Relaxed structures: amorphous SiO2/HfO2 with an oxide layer of 50% Mo and 50% Pa

Each slab has the added oxide between SiO2 below and HfO2 above. Learned potentials melted, quenched and relaxed it. DFT then relaxed only its middle, for up to 12 steps.

A slab (Hf24Mo4O118Pa4Si24), relaxed in r2SCAN:
174
Lattice="10.5 0 0 0 10.5 0 0 0 30" pbc="T T F"
O 4.412 6.795 5.042
O 7.144 5.593 5.143
O 6.762 8.245 5.181
O 9.366 8.758 5.19
O 7.743 0.365 5.376
O 1.712 7.989 5.372
O 9.973 4.476 5.624
O 1.966 5.513 5.578
Si 6.051 6.814 5.557
Si 2.872 6.86 5.762
Si 7.913 9.271 5.77
O 7.751 3.126 5.921
Si 8.308 4.665 5.947
Si 0.274 8.526 6.01
O 5.55 1.588 6.051
Si 7.18 1.645 6.251
Si 0.908 4.649 6.484
O 0.64 10.018 6.501
O 3.124 0.401 6.602
O 1.903 3.441 7.007
Si 4.538 0.977 7.169
O 5.881 6.712 7.169
O 10.245 7.582 7.209
O 8.402 5.485 7.344
O 3.268 7.054 7.34
O 7.734 9.245 7.419
Si 1.796 0.036 7.472
O 4.245 4.676 7.544
O 7.498 1.3 7.829
O 0.429 5.288 7.916
Si 4.544 6.226 7.927
Si 3.195 3.532 8.019
Si 9.655 6.299 7.994
O 5.365 10.351 8.02
O 4.045 2.17 8.127
O 1.057 1.199 8.367
Si 6.973 10.341 8.378
O 2.264 9.379 8.518
O 9.09 6.92 9.336
O 2.784 3.955 9.521
O 4.884 6.614 9.485
Si 0.462 0.88 9.902
O 7.066 9.936 9.899
O 9.357 0.566 10.014
Si 2.138 9.004 10.081
O 1.562 7.508 10.301
O 0.987 10.009 10.575
O 0.93 2.032 10.916
Si 8.676 7.014 10.875
O 3.476 9.312 10.94
Si 8.337 10.124 10.865
Si 3.206 4.305 11.044
Si 5.514 6.229 10.961
O 7.186 6.332 11.009
O 4.763 4.785 11.181
O 8.721 8.607 11.348
O 2.053 5.325 11.577
O 9.969 6.3 11.598
Si 1.091 6.612 11.573
O 5.107 0.667 11.916
O 3.091 3.02 12
O 7.79 0.452 12.142
O 5.053 7.105 12.24
Si 1.845 2.031 12.282
Si 3.827 10.19 12.274
O 2.537 0.605 12.63
Si 6.424 1.153 12.719
O 1.391 7.434 12.942
O 6.603 2.705 13.081
O 0.908 2.516 13.477
O 4.171 9.246 13.548
O 6.176 5.284 14.1
O 6.336 0.363 14.155
O 8.785 3.708 14.18
O 9.531 0.625 14.391
Pa 4.912 7.417 14.36
O 9.888 7.858 14.507
Mo 7.047 3.889 14.666
O 6.878 8.087 14.652
O 3.002 6.899 14.837
Mo 1.016 6.991 14.753
Hf 10.129 2.392 14.937
O 0.608 5.361 14.877
Pa 8.481 9.437 14.922
Si 5.912 0.977 15.6
O 6.059 2.577 15.599
O 4.495 0.673 16.23
O 1.319 2.539 16.17
O 7.519 4.445 16.337
O 7.082 0.157 16.404
O 1.094 7.673 16.465
O 5.243 6.003 16.65
O 8.995 2.131 16.793
O 9.352 9.615 16.777
O 4.918 8.563 16.94
Mo 1.209 3.391 17.724
O 10.265 4.362 17.704
Hf 8.397 0.448 17.97
Mo 5.115 7.076 17.984
Hf 8.178 3.678 18.144
O 2.585 4.398 18.094
Hf 4.546 10.403 18.067
Hf 1.504 7.988 18.349
O 2.619 9.801 18.259
O 3.238 7.08 18.467
O 6.739 7.287 18.719
O 6.481 0.437 18.871
O 6.435 3.303 19.043
O 1.073 2.226 19.069
O 3.879 1.395 19.248
O 8.845 2.022 19.33
O 8.458 5.304 19.321
O 0.868 6.366 19.441
O 8.571 9.517 19.459
O 4.979 5.809 19.633
O 4.93 9.057 19.642
O 0.668 9.361 19.619
Hf 1.937 0.511 19.831
Pa 2.838 5.364 20.32
Hf 5.27 2.438 20.457
Hf 6.838 9.717 20.487
O 3.661 3.573 20.749
Pa 6.888 5.865 20.653
Hf 10.073 5.803 21.021
O 8.565 7.327 21.077
Hf 9.842 9.168 21.134
Hf 9.263 2.052 21.324
O 3.043 7.219 21.264
O 2.977 10.43 21.306
O 0.411 0.758 21.369
O 8.983 4.074 21.415
O 1.156 4.552 21.45
Hf 4.058 8.828 21.434
O 5.82 0.676 21.487
O 8.346 0.275 21.575
O 6.19 4.06 21.584
O 6.051 7.902 21.575
O 0.495 7.612 21.702
O 10.035 2.357 23.249
O 10.034 5.856 23.249
O 10.034 9.356 23.249
O 4.782 2.359 23.273
O 4.781 5.858 23.272
O 4.78 9.357 23.273
O 2.063 2.35 23.458
O 7.308 2.36 23.457
O 2.062 5.852 23.456
O 7.308 5.857 23.457
O 2.063 9.353 23.459
O 7.306 9.358 23.459
Hf 0.949 0.602 23.737
Hf 0.949 4.102 23.734
Hf 0.948 7.603 23.734
Hf 6.193 0.609 23.754
Hf 6.193 4.107 23.755
Hf 6.193 7.606 23.755
Hf 8.786 2.357 24.837
Hf 8.786 5.856 24.837
Hf 8.784 9.356 24.837
Hf 3.529 2.351 24.856
Hf 3.528 5.852 24.854
Hf 3.529 9.351 24.856
O 4.824 0.605 25.229
O 10.076 0.607 25.205
O 4.824 4.105 25.23
O 10.079 4.104 25.205
O 4.824 7.603 25.229
O 10.078 7.607 25.204
O 2.38 0.601 25.277
O 7.637 0.61 25.272
O 2.381 4.102 25.272
O 7.639 4.109 25.273
O 2.381 7.601 25.272
O 7.639 7.606 25.271

A slab (Hf24Mo4O118Pa4Si24), relaxed in r2SCAN:
174
Lattice="10.5 0 0 0 10.5 0 0 0 30" pbc="T T F"
O 4.008 6.889 5.081
O 0.987 2.714 5.219
O 1.86 5.415 5.208
O 1.375 8.033 5.265
O 0.278 0.039 5.412
O 5.607 4.732 5.452
O 6.736 7.254 5.466
O 9.162 8.438 5.619
Si 2.464 6.873 5.678
O 5.872 1.86 5.802
Si 0.933 4.253 5.841
Si 5.41 6.345 5.776
O 9.908 4.815 5.946
Si 0.179 8.973 5.918
Si 1.073 1.298 6.071
O 6.916 9.828 6.065
O 2.594 0.757 6.292
Si 6.163 3.413 6.269
O 7.766 3.491 6.287
Si 7.649 8.38 6.257
Si 6.219 0.589 6.799
Si 8.824 4.387 7.087
O 2.664 7.051 7.298
O 1.383 4.031 7.37
O 5.21 6.527 7.374
O 4.829 0.07 7.495
O 0.377 8.959 7.517
O 0.527 1.597 7.601
Si 3.307 0.58 7.747
O 5.564 3.476 7.77
O 8.032 5.595 7.767
O 7.292 1.156 7.911
O 7.77 8.082 7.867
Si 3.836 6.4 8.225
Si 0.557 3.048 8.349
O 9.531 3.603 8.327
O 3.46 4.846 8.348
O 3.392 2.081 8.37
Si 4.21 3.451 8.633
Si 8.261 6.831 8.743
O 2.446 10.055 8.709
Si 10.396 8.762 9.06
O 9.734 7.268 9.231
Si 7.89 0.419 9.282
O 9.206 9.897 9.309
O 3.598 7.433 9.475
Si 2.807 8.867 9.76
O 1.068 3.107 9.892
O 7.367 6.339 9.959
O 6.587 10.219 10.017
O 8.408 1.721 10.07
O 1.202 8.61 10.087
O 4.458 3.478 10.258
O 3.934 9.627 10.687
Si 5.524 9.472 11.02
O 5.827 7.911 11.071
Si 1.223 2.616 11.461
O 2.741 2.041 11.611
Si 8.958 1.953 11.558
O 0.026 1.524 11.678
Mo 6.852 6.455 11.72
Si 4.14 2.914 11.754
O 6.109 4.957 11.877
O 8.862 3.516 11.979
O 5.452 2.048 12.172
O 8.47 6.503 12.374
O 7.974 1.056 12.48
O 5.799 10.035 12.531
O 1.019 3.714 12.69
Si 6.417 0.98 12.87
O 0.481 9.26 12.953
O 3.82 3.857 13.054
O 3.17 8.255 13.269
O 0.51 6.527 13.366
O 5.783 7.2 13.406
Pa 9.504 4.616 13.653
Mo 1.305 8.053 13.776
O 7.534 5.203 14.266
Mo 4.403 7.43 14.435
O 6.46 1.143 14.512
O 8.668 2.796 14.748
Pa 2.469 4.071 14.746
O 3.031 6.253 14.725
O 0.466 4.525 15.155
Si 7.33 2.275 15.409
O 1.135 8.437 15.494
O 4.621 8.786 15.55
O 1.987 2.046 15.685
Si 6.759 5.162 15.664
O 5.39 6.082 15.749
O 6.325 3.538 15.831
O 7.305 8.75 16.421
Hf 6.023 10.155 16.398
O 4.429 1.283 16.514
O 3.438 4.29 16.536
O 7.204 1.438 16.813
O 7.792 5.599 16.773
Mo 2.599 1.376 17.233
O 2.23 10.165 17.275
O 9.866 7.6 17.504
O 2.575 7.004 17.619
Hf 1.149 8.299 17.639
Hf 4.251 5.971 17.682
Hf 7.929 7.338 17.75
Hf 5.612 2.516 17.856
O 5.683 4.443 18.338
O 5.661 10.198 18.282
O 1.32 1.93 18.388
O 5.725 7.231 18.415
O 3.797 2.122 18.671
O 7.903 8.66 19.36
O 7.867 6.045 19.476
O 0.713 9.02 19.539
O 3.919 5.63 19.629
O 9.315 1.984 19.737
O 6.179 2.071 19.688
O 0.536 5.57 19.692
O 3.672 8.896 19.801
Pa 5.753 9.026 20.044
Hf 6.043 5.311 20.221
Hf 0.727 2.014 20.399
O 2.381 3.284 20.637
Hf 4.109 2.024 20.717
Hf 9.282 5.424 20.711
Hf 9.256 9.203 20.723
O 2.412 0.784 20.757
Hf 7.815 2.005 20.918
Pa 2.224 5.375 20.898
O 7.618 4.091 20.988
Hf 2.17 9.272 20.951
O 7.688 10.481 21.054
O 5.641 7.158 21.209
O 0.02 0.222 21.337
O 5.014 0.291 21.316
O 4.976 3.815 21.315
O 9.753 7.324 21.326
O 10.449 3.756 21.362
O 2.079 7.301 21.448
O 3.715 2.027 22.927
O 8.966 2.031 22.916
O 3.715 5.526 22.928
O 8.969 5.532 22.913
O 3.711 9.034 22.928
O 8.965 9.041 22.913
O 0.997 2.032 23.119
O 6.243 2.029 23.121
O 0.998 5.529 23.115
O 6.243 5.532 23.114
O 0.995 9.033 23.12
O 6.241 9.032 23.115
Hf 5.127 0.28 23.411
Hf 10.381 0.283 23.401
Hf 5.13 3.779 23.408
Hf 10.383 3.779 23.398
Hf 5.129 7.281 23.408
Hf 10.384 7.281 23.397
Hf 2.467 2.028 24.513
Hf 7.721 2.029 24.504
Hf 2.466 5.526 24.511
Hf 7.72 5.532 24.498
Hf 2.465 9.03 24.514
Hf 7.718 9.032 24.5
O 1.319 0.281 24.935
O 3.763 0.279 24.889
O 6.573 0.278 24.933
O 9.014 0.283 24.876
O 1.319 3.781 24.935
O 3.763 3.776 24.884
O 6.574 3.784 24.929
O 9.014 3.782 24.869
O 1.322 7.278 24.929
O 3.764 7.279 24.884
O 6.575 7.282 24.928
O 9.016 7.284 24.866

A slab (Hf24Mo4O118Pa4Si24), relaxed in r2SCAN:
174
Lattice="10.5 0 0 0 10.5 0 0 0 30" pbc="T T F"
O 7.545 0.778 5.056
O 10.329 0.141 5.172
O 1.851 8.677 5.284
O 4.796 1.503 5.4
O 2.276 0.732 5.55
O 2.401 5.958 5.502
O 6.737 3.185 5.568
Si 8.825 0.057 5.784
Si 6.364 1.635 5.813
O 4.416 7.71 5.785
O 8.548 8.969 5.779
Si 2.773 7.508 5.937
Si 1.202 10.078 5.877
O 6.147 5.694 5.98
O 2.776 3.269 6.06
Si 3.366 1.736 6.167
O 0.393 4.509 6.516
Si 2.027 4.667 6.47
Si 6.69 4.343 6.68
O 9.346 6.672 6.72
Si 5.548 6.995 6.741
Si 8.456 7.984 7.045
O 8.212 4.478 7.223
O 8.913 0.657 7.316
Si 9.656 5.201 7.331
O 6.854 7.806 7.253
O 6.475 1.238 7.395
O 2.497 7.604 7.537
O 0.888 9.844 7.468
O 3.584 1.217 7.682
O 5.593 3.934 7.822
O 2.55 5.073 7.958
O 4.798 6.534 8.101
O 9.142 8.653 8.35
Si 7.773 1.135 8.378
Si 3.217 6.475 8.447
Si 0.05 9.358 8.77
O 10.115 5.268 8.879
O 8.416 2.46 9.023
Si 4.169 1.079 9.155
O 4.678 10.044 9.203
Si 5.606 3.555 9.448
O 7.537 0.051 9.536
O 5.504 1.943 9.502
O 10.126 0.049 9.826
O 0.873 8.35 9.767
O 2.776 6.588 9.978
O 3.105 1.684 10.246
O 4.29 4.048 10.247
O 6.542 8.228 10.255
O 6.89 3.844 10.415
Si 9.685 5.521 10.435
Si 5.364 9.316 10.465
Si 8.269 2.962 10.573
Si 8.723 0.076 10.664
O 8.492 6.594 10.725
Si 1.531 7.257 10.757
O 9.362 4.051 11.037
O 4.127 8.451 11.011
Si 3.514 2.964 11.23
O 0.466 6.126 11.194
Si 7.682 7.859 11.34
O 8.521 1.54 11.397
O 8.597 9.22 11.55
O 5.728 10.391 11.62
O 2.353 3.774 12.001
O 2.102 7.72 12.233
O 4.44 2.336 12.422
Si 3.703 7.824 12.408
O 2.76 0.089 12.815
O 4.535 6.472 12.85
O 7.006 7.525 12.789
Hf 4.695 0.517 13.129
O 7.71 3.16 13.418
O 4.603 8.711 13.55
Si 5.671 7.339 13.71
Hf 1.419 0.337 14.134
Pa 2.104 4.103 14.122
O 1.198 2.28 14.162
O 6.314 0.907 14.337
O 9.223 0.972 14.414
O 0.266 9.116 14.402
Mo 7.781 1.933 14.567
O 2.269 6.05 14.698
O 5.955 6.94 15.199
O 3.687 3.228 15.328
O 9.487 3.74 15.448
O 2.747 0.192 15.502
O 8.212 8.495 15.679
Mo 9.929 8.642 15.903
O 7.458 2.557 16.364
O 1.609 4.255 16.375
O 5.443 9.405 16.378
O 0.072 7.091 16.472
Hf 2.049 6.355 16.705
O 2.915 8.112 16.689
Mo 9.176 3.405 17.102
O 10.291 9.87 17.099
Pa 6.479 7.794 17.199
Pa 3.216 3.192 17.337
Pa 3.619 9.941 17.342
O 5.018 1.513 17.488
O 10.08 1.986 17.544
O 3.687 5.459 17.502
O 7.083 5.898 17.543
O 7.617 0.36 17.885
O 2.231 1.346 17.892
O 9.833 4.773 18.048
Mo 6.671 1.697 18.246
O 7.733 3.279 18.61
O 8.001 8.338 18.638
Hf 0.536 0.413 18.806
O 4.893 8.993 18.817
O 1.986 9.496 18.947
O 1.674 6.535 18.951
O 2.174 3.944 19.113
O 5.038 3.902 19.094
Hf 6.928 5.108 19.447
Hf 3.577 5.561 19.584
O 5.504 6.545 19.716
Hf 10.48 5.638 19.811
O 6.312 1.46 19.979
O 8.502 6.184 20.097
O 0.449 1.682 20.232
O 10.233 9.628 20.319
Hf 8.692 8.287 20.509
Hf 1.775 8.354 20.622
O 3.463 1.783 20.667
Hf 5.035 8.381 20.744
Hf 1.816 2.869 20.839
O 3.325 7.097 20.836
Hf 5.08 2.852 20.89
O 0.079 7.261 20.957
O 6.678 4.235 21.221
O 0.287 4.365 21.185
O 6.925 9.099 21.172
O 3.528 4.349 21.261
O 3.432 9.518 21.274
O 1.692 3.09 22.897
O 5.193 3.089 22.895
O 8.696 3.091 22.893
O 1.685 8.341 22.89
O 5.194 8.339 22.89
O 8.704 8.341 22.89
O 1.692 0.368 23.084
O 5.194 0.364 23.086
O 8.695 0.368 23.081
O 1.691 5.615 23.086
O 5.192 5.614 23.087
O 8.693 5.617 23.082
Hf 3.44 4.5 23.38
Hf 6.943 4.501 23.377
Hf 10.441 4.498 23.378
Hf 10.444 9.749 23.375
Hf 3.441 9.754 23.373
Hf 6.946 9.752 23.372
Hf 1.692 1.834 24.479
Hf 5.194 1.836 24.477
Hf 8.695 1.835 24.475
Hf 1.69 7.088 24.474
Hf 5.193 7.087 24.473
Hf 8.695 7.087 24.473
O 6.945 3.129 24.848
O 3.439 8.38 24.841
O 6.946 8.379 24.841
O 3.443 0.688 24.901
O 6.944 0.687 24.9
O 10.443 0.684 24.902
O 3.443 3.129 24.852
O 10.439 3.127 24.851
O 3.441 5.94 24.902
O 6.943 5.939 24.9
O 10.44 5.935 24.902
O 10.444 8.378 24.853

A slab (Hf24Mo4O118Pa4Si24), relaxed in r2SCAN:
174
Lattice="10.5 0 0 0 10.5 0 0 0 30" pbc="T T F"
O 3.939 5.173 5.114
O 6.318 6.711 5.091
O 1.421 1.264 5.345
O 8.316 8.392 5.27
O 9.181 1.003 5.411
O 1.202 4.577 5.41
O 3.978 0.631 5.546
O 0.269 9.429 5.546
O 8.992 4.563 5.608
O 10.44 6.802 5.617
O 5.67 9.144 5.578
O 6.534 1.057 5.77
Si 5.37 5.598 5.783
Si 0.126 0.5 5.929
O 6.305 4.277 5.939
Si 6.825 8.054 5.852
Si 2.709 4.539 6.002
Si 9.786 8.22 5.976
Si 10.389 5.257 6.09
Si 5.329 0.082 6.22
Si 2.78 1.459 6.214
O 3.137 3.019 6.299
Si 7.97 1.132 6.493
Si 7.769 4.099 6.598
O 8.038 2.604 7.128
O 4.993 6.322 7.183
O 2.613 5.385 7.386
O 0.086 0.824 7.541
O 7.034 8.044 7.481
O 9.595 8.329 7.591
O 8.042 10.459 7.605
O 2.591 0.856 7.715
O 10.423 5.112 7.725
O 5.168 0.045 7.843
O 7.86 4.992 7.947
Si 3.793 6.082 8.227
Si 8.206 8.943 8.17
Si 1.27 0.757 8.642
Si 9.235 4.966 8.817
O 3.257 7.406 8.977
O 4.501 5.121 9.326
Si 5.071 0.23 9.446
O 1.191 9.806 9.368
O 9.293 6.311 9.716
O 1.187 1.867 9.808
O 8.2 8.756 9.756
O 4.124 1.482 9.95
O 9.346 3.753 9.866
O 6.536 0.607 10.014
O 4.624 9.312 10.135
Si 3.682 8.024 10.431
Si 9.018 7.619 10.57
Si 4.833 5.259 10.902
Si 1.058 9.323 10.916
O 10.347 8.288 11.154
O 4.338 6.785 11.284
O 2.415 8.539 11.284
Si 1.175 1.701 11.442
Si 4.121 2.268 11.409
Si 9.132 3.322 11.429
O 6.379 5.215 11.388
Si 6.854 1.064 11.549
O 7.989 2.204 11.479
O 4.173 3.895 11.473
O 0.789 0.156 11.798
O 8.069 7.176 11.827
O 2.655 1.952 12.047
O 0.043 2.722 11.987
O 5.447 1.676 12.151
O 8.704 4.613 12.335
O 7.388 10.256 12.329
Si 7.512 5.705 12.444
Pa 7.473 8.664 13.743
O 7.053 6.255 13.891
O 9.537 7.9 14.299
O 7.86 2.231 14.405
O 5.758 9.41 14.388
O 8.955 10.233 14.672
O 3.057 3.551 14.995
O 2.25 6.193 14.965
O 4.835 1.374 15.223
Mo 8.532 1.297 15.635
O 1.179 8.878 15.767
O 2.068 1.032 15.937
O 7.407 8.274 15.921
Mo 9.949 8.702 15.862
Mo 3.488 2.129 15.976
O 4.877 5.391 16.052
Mo 2.745 5.246 16.246
O 3.721 9.052 16.203
O 9.683 2.407 16.466
Pa 6.674 6.073 16.635
Pa 5.561 9.675 16.585
O 7.194 0.843 16.714
O 8 4.424 16.684
O 1.186 4.476 16.858
O 9.763 7.409 17.038
O 9.768 10.292 16.963
Hf 2.24 9.919 17.29
O 3.776 3.386 17.378
O 5.496 7.606 17.533
O 4 0.697 17.564
O 2.978 6.453 17.586
Pa 9.662 4.056 17.987
O 8.156 6.109 18.575
O 1.525 0.695 18.742
O 5.724 5.436 18.781
O 0.661 8.88 18.834
O 5.921 9.722 18.879
Hf 9.912 0.203 18.998
O 3.356 9.095 18.964
O 8.579 9.095 19.014
O 5.854 2.082 19.093
O 10.217 2.32 19.103
O 0.26 5.618 19.053
Hf 4.62 3.722 19.171
Hf 4.229 7.069 19.174
Hf 9.635 7.404 19.263
Hf 4.389 0.506 19.591
O 3.351 5.16 19.796
O 3.361 2.398 19.938
O 8.169 3.877 19.938
O 8.267 0.624 20.275
Hf 7.089 5.677 20.377
Hf 7.123 9.224 20.423
Hf 1.523 1.92 20.48
Hf 1.872 9.101 20.526
Hf 7.152 2.234 20.578
Hf 1.613 5.661 20.588
O 2.883 7.363 20.702
O 5.69 7.373 20.691
O 8.224 7.337 20.786
O 0.339 0.212 20.962
O 2.953 0.231 20.995
O 0.854 3.811 21.025
O 5.779 3.931 21.006
O 0.396 7.385 20.984
O 5.805 0.367 21.087
O 1.645 2.087 22.648
O 6.895 2.088 22.65
O 1.645 5.597 22.646
O 6.896 5.593 22.649
O 1.647 9.095 22.647
O 6.896 9.094 22.649
O 4.368 2.098 22.843
O 9.617 2.099 22.843
O 4.368 5.597 22.844
O 9.617 5.597 22.842
O 4.368 9.096 22.843
O 9.619 9.096 22.843
Hf 0.234 0.347 23.131
Hf 5.484 0.347 23.133
Hf 0.231 3.849 23.132
Hf 5.482 3.848 23.136
Hf 0.233 7.347 23.131
Hf 5.483 7.348 23.133
Hf 2.897 2.094 24.232
Hf 8.148 2.095 24.234
Hf 2.897 5.596 24.232
Hf 8.148 5.596 24.234
Hf 2.897 9.095 24.232
Hf 8.149 9.095 24.233
O 1.604 0.347 24.604
O 6.855 0.347 24.605
O 1.605 3.848 24.602
O 6.855 3.846 24.607
O 1.604 7.348 24.604
O 6.855 7.35 24.605
O 4.045 0.346 24.656
O 9.296 0.346 24.656
O 4.045 3.846 24.66
O 9.296 3.848 24.659
O 4.045 7.346 24.657
O 9.297 7.345 24.658

A slab (Hf24Mo4O118Pa4Si24), relaxed in r2SCAN:
174
Lattice="10.5 0 0 0 10.5 0 0 0 31" pbc="T T F"
O 1.486 5.811 5.461
O 2.027 2.975 5.717
O 1.448 0.438 5.755
O 0.643 8.482 5.818
O 9.312 0.175 6.136
O 3.98 1.221 6.133
O 10.128 4.132 6.214
Si 1.259 4.335 6.175
O 6.756 0.891 6.298
Si 1.515 7.2 6.37
O 5.111 9.277 6.379
Si 0.287 9.986 6.377
Si 2.407 1.551 6.451
O 3.102 7.544 6.584
Si 5.26 0.381 6.703
Si 8.188 0.898 7.11
Si 4.492 8.036 7.262
O 8.543 2.497 7.437
O 7.865 5.227 7.391
Si 9.067 4.085 7.47
O 5.612 6.841 7.458
O 1.867 4.511 7.678
O 0.76 6.857 7.777
O 0.387 9.993 8
O 2.063 1.444 8.081
O 5.217 0.581 8.304
Si 6.961 6.324 8.256
O 8.077 10.421 8.455
Si 0.943 5.465 8.598
O 10.018 4.666 8.721
O 7.754 7.709 8.689
O 4.125 8.691 8.719
Si 0.948 0.635 9.002
Si 7.744 9.171 9.411
Si 4.861 9.972 9.412
O 10.358 1.712 9.621
O 6.495 5.523 9.579
O 1.624 5.782 10.02
O 6.272 9.414 10.019
O 1.5 10.353 10.306
O 8.871 9.267 10.559
O 4.069 0.018 10.65
Si 10.004 2.19 11.145
Si 6.107 5.31 11.132
O 4.635 4.603 11.231
O 10.212 7.144 11.2
Si 1.199 6.578 11.34
O 10.434 3.724 11.525
O 8.461 2.067 11.603
O 7.118 4.239 11.801
Si 9.521 8.494 11.814
O 6.113 6.723 11.905
O 2.287 7.632 11.943
Si 1.265 10.488 11.918
O 2.443 3.413 12.036
O 4.516 2.054 12.092
Si 4.171 0.487 12.175
O 0.448 1.357 12.156
Si 4.018 3.554 12.285
O 0.249 9.348 12.44
Si 1.074 3.957 12.647
O 2.673 0.106 12.725
Si 7.74 3.064 12.698
O 1.316 5.59 12.658
O 8.381 8.173 12.886
O 5.38 10.34 13.033
O 6.626 2.194 13.543
O 4.339 4.081 13.79
Mo 2.558 7.17 13.803
Pa 6.604 7.535 13.835
O 8.706 3.592 13.873
O 4.247 7.551 13.91
O 0.84 3.397 14.13
O 6.948 5.575 14.256
O 8.142 0.125 14.351
O 10.018 6.141 14.426
Mo 6.533 0.58 14.479
O 1.761 8.322 14.715
O 2.632 5.697 14.93
Si 3.73 4.505 15.226
O 5.972 9.277 15.181
Pa 8.775 5.168 15.356
Si 1.209 3.115 15.679
O 7.812 7.36 15.695
O 2.813 3.321 15.833
O 3.558 0.052 15.999
O 1.058 1.526 16.108
O 6.166 1.054 16.175
O 4.833 4.952 16.296
O 0.295 4.096 16.598
Mo 2.336 0.596 17.134
Hf 5.442 9.757 17.111
O 5.502 7.673 17.233
O 9.509 6.448 17.323
O 2.669 5.963 17.671
Hf 7.688 7.488 17.65
O 2.838 1.964 18.135
O 7.255 9.425 18.079
O 1.387 9.973 18.12
Pa 4.661 5.955 18.205
O 6.949 5.683 18.252
O 3.891 9.786 18.343
Pa 0.662 5.688 18.368
O 7.641 2.522 18.623
O 1.077 7.516 19.545
O 4.259 4.088 19.685
O 1.446 4.241 19.727
O 9.522 4.913 19.68
O 3.811 7.45 19.703
O 8.851 7.69 19.751
Hf 2.548 9.097 19.802
O 6.253 0.611 19.853
O 6.413 7.561 19.878
O 8.794 0.595 20.035
Hf 2.685 2.658 20.11
Mo 7.475 2.1 20.242
Hf 7.507 9.357 20.24
O 3.143 0.653 20.317
Hf 7.691 5.884 20.303
O 7.042 3.971 20.52
O 0.872 9.533 21.099
O 0.902 2.269 21.168
Hf 10.347 7.651 21.298
Hf 4.828 0.504 21.424
Hf 10.481 4.313 21.389
Hf 4.918 7.494 21.445
Hf 10.222 0.644 21.458
Hf 5.173 4.171 21.529
O 6.063 2.184 21.642
O 8.852 2.433 21.725
O 6.247 5.921 21.725
O 0.893 5.984 21.696
O 6.078 9.36 21.657
O 3.559 9.16 21.759
O 3.636 2.577 21.88
O 3.795 5.807 21.942
O 8.921 5.93 21.906
O 8.89 9.317 21.864
O 4.778 0.619 23.532
O 10.025 0.629 23.52
O 4.782 4.122 23.53
O 10.027 4.126 23.524
O 4.782 7.614 23.535
O 10.029 7.623 23.525
O 2.251 0.615 23.716
O 7.497 0.629 23.724
O 2.252 4.114 23.718
O 7.5 4.131 23.729
O 2.256 7.613 23.723
O 7.5 7.626 23.727
Hf 3.368 2.366 24.01
Hf 8.613 2.379 24.009
Hf 3.37 5.862 24.013
Hf 8.615 5.878 24.013
Hf 3.368 9.365 24.015
Hf 8.612 9.378 24.007
Hf 0.778 0.617 25.104
Hf 6.029 0.624 25.118
Hf 0.779 4.115 25.108
Hf 6.029 4.124 25.12
Hf 0.78 7.615 25.109
Hf 6.031 7.622 25.122
O 1.927 2.363 25.531
O 4.735 2.374 25.487
O 7.178 2.376 25.54
O 9.985 2.374 25.48
O 1.924 5.862 25.532
O 4.732 5.866 25.495
O 7.177 5.878 25.546
O 9.983 5.873 25.486
O 1.923 9.364 25.532
O 4.732 9.371 25.494
O 7.175 9.376 25.537
O 9.982 9.378 25.479
